Relaxed point defects in VTi8B18 (P6/mmm)

Each is one defect in a periodic cell, named by the atoms that it adds and removes. Nearby atoms may have rearranged, and its site needn't be the most stable one. Unless it was free, the lattice is the bulk crystal's, which may come from another functional.

One interstitial O atom (B54OTi24V3), relaxed in PBEsol with the lattice free:
82
Lattice="4.5404 7.8579 -0.0025 4.5404 -7.8579 0.0025 0 0.0031 -9.5532" pbc="T T T"
O 4.542 4.415 -9.181
B 4.542 -6.127 -7.964
B 4.542 -4.371 -7.957
B 3.033 -1.741 -7.968
B 6.05 -1.741 -7.968
B 1.51 -0.861 -7.956
B 4.542 -0.871 -7.957
B 7.573 -0.861 -7.956
B 1.503 0.866 -7.961
B 4.542 0.869 -7.968
B 7.58 0.866 -7.961
B 3.017 1.734 -7.95
B 6.067 1.734 -7.95
B 3.039 -3.496 -7.95
B 6.044 -3.496 -7.95
B 2.946 3.443 -7.817
B 6.137 3.443 -7.817
B 4.542 4.361 -7.77
B 4.542 6.231 -7.79
Ti 3.053 -5.262 -6.353
Ti 6.03 -5.262 -6.353
Ti 1.524 -2.606 -6.365
Ti 4.542 -2.618 -6.371
Ti 7.559 -2.606 -6.365
Ti 3.022 -0.003 -6.372
Ti 6.062 -0.003 -6.372
Ti 4.542 2.602 -6.369
V 4.542 -7.842 -6.343
B 4.542 -6.123 -4.768
B 4.542 -4.368 -4.774
B 3.032 -3.496 -4.782
B 6.051 -3.496 -4.782
B 3.029 -1.743 -4.789
B 6.054 -1.743 -4.789
B 1.506 -0.864 -4.783
B 4.542 -0.872 -4.783
B 7.578 -0.864 -4.783
B 1.504 0.866 -4.776
B 4.542 0.867 -4.788
B 7.58 0.866 -4.776
B 3.021 1.74 -4.784
B 6.062 1.74 -4.784
B 3.024 3.49 -4.783
B 6.059 3.49 -4.783
B 4.542 4.366 -4.798
B 4.542 6.126 -4.785
Ti 3.037 -5.251 -3.192
Ti 1.518 -2.606 -3.223
Ti 4.542 -2.619 -3.205
Ti 7.566 -2.606 -3.223
V 0.001 0.004 -3.205
Ti 3.019 0.001 -3.204
Ti 6.064 0.001 -3.204
Ti 1.506 2.607 -3.194
Ti 4.542 2.609 -3.223
B 4.542 4.368 -1.815
B 4.542 6.133 -1.654
B 4.542 -6.126 -1.593
B 4.542 -4.371 -1.603
B 3.036 -3.492 -1.619
B 6.047 -3.492 -1.619
B 3.035 -1.738 -1.637
B 6.049 -1.738 -1.637
B 1.509 -0.863 -1.615
B 4.542 -0.87 -1.62
B 7.574 -0.863 -1.615
B 1.504 0.866 -1.602
B 4.542 0.867 -1.631
B 7.579 0.866 -1.602
B 3.024 1.74 -1.615
B 6.059 1.74 -1.615
B 3.022 3.491 -1.646
B 6.062 3.491 -1.646
Ti 1.626 -2.563 -0.051
Ti 7.457 -2.563 -0.051
Ti 4.542 -2.621 -0.01
Ti 3.017 -0.001 -0.01
Ti 6.066 -0.001 -0.01
Ti 4.542 2.532 -0.036
Ti 1.52 2.616 -0.004
Ti 7.563 2.616 -0.004
V 4.542 7.847 -0.008
